Relaxed point defects in Ta2Si (I4/mcm)

Each is one defect in a periodic cell, named by the atoms that it adds and removes. Nearby atoms may have rearranged, and its site needn't be the most stable one. Unless it was free, the lattice is the bulk crystal's, which may come from another functional.

One Ta vacancy (Si16Ta31), relaxed in r2SCAN:
47
Lattice="6.1687 -6.1687 5.0479 6.1687 6.1687 5.0479 -6.1687 6.1687 5.0479" pbc="T T T"
Si 0.003 0.013 1.259
Ta 2.083 -1.001 2.524
Ta 0.997 2.079 2.536
Si 3.097 -3.082 3.789
Si 3.096 3.086 3.786
Ta 5.275 -3.978 5.048
Ta 4.027 -0.979 5.048
Ta 2.063 1.013 5.048
Ta 5.194 2.043 5.048
Ta -1.008 2.076 5.048
Ta 1.027 4.111 5.048
Ta -2.072 5.147 5.048
Ta 4.095 5.165 5.048
Si 3.097 -3.082 6.307
Si 6.18 -0.087 6.28
Si 3.096 3.086 6.31
Si 0.002 6.181 6.31
Ta 8.232 -1.021 7.532
Ta 4.081 7.165 7.525
Ta 5.163 -2.087 7.584
Ta 2.083 -1.001 7.572
Ta 4.113 1.028 7.572
Ta 0.997 2.079 7.56
Ta 7.157 2.075 7.563
Ta -1.005 4.082 7.56
Ta 5.16 4.073 7.58
Ta 2.064 5.148 7.612
Ta -2.056 7.197 7.572
Ta 0.989 8.244 7.58
Si 0.003 0.013 8.837
Si 6.171 0.012 8.834
Si 6.154 6.164 8.832
Si 3.079 9.239 8.832
Si 2.998 3.096 8.864
Si 0.012 6.082 8.864
Ta 2.106 0.943 10.096
Ta 8.25 1.01 10.096
Ta 5.128 2.11 10.096
Ta 7.177 4.075 10.096
Ta 4.094 5.16 10.096
Ta 2.075 7.178 10.096
Ta 0.99 10.261 10.096
Si 2.998 3.096 11.327
Si 6.154 6.164 11.36
Si 3.079 9.239 11.36
Ta 5.16 4.073 12.611
Ta 4.081 7.165 12.666

One Si vacancy (Si15Ta32), relaxed in r2SCAN:
47
Lattice="6.1687 -6.1687 5.0479 6.1687 6.1687 5.0479 -6.1687 6.1687 5.0479" pbc="T T T"
Ta 2.032 -0.973 2.485
Ta 0.973 2.032 2.485
Si 3.097 -3.072 3.786
Si 0 0 3.751
Si 3.072 3.097 3.786
Ta 2.079 1.013 5.05
Ta -1.013 2.079 5.05
Ta 5.171 2.084 5.046
Ta -2.084 5.171 5.046
Ta 5.195 -4.137 5.087
Ta 4.086 -0.995 5.051
Ta 0.995 4.086 5.051
Ta 4.137 5.195 5.087
Si 3.097 -3.097 6.31
Si 0 0 6.31
Si 6.169 0 6.31
Si -3.097 3.097 6.31
Si 3.097 3.097 6.31
Si 0 6.169 6.31
Ta 5.195 4.137 7.533
Ta 4.137 7.142 7.533
Ta 5.171 -2.084 7.574
Ta 2.079 -1.013 7.57
Ta 8.251 -0.995 7.569
Ta 4.086 0.995 7.569
Ta 1.013 2.079 7.57
Ta 7.166 2.084 7.574
Ta -0.995 4.086 7.569
Ta 2.084 5.171 7.574
Ta -2.084 7.166 7.574
Ta 0.995 8.251 7.569
Si 6.169 0 8.834
Si 3.097 3.072 8.834
Si 0 6.169 8.834
Si 3.072 9.24 8.834
Si 0 0 8.868
Ta 2.032 0.973 10.135
Ta 8.253 0.997 10.093
Ta 5.174 2.083 10.099
Ta 0.997 4.085 10.093
Ta 7.182 4.089 10.097
Ta 4.089 5.156 10.097
Ta 2.083 7.164 10.099
Ta 0.973 10.305 10.135
Si 3.071 3.071 11.358
Ta 5.156 4.089 12.618
Ta 4.089 7.182 12.618
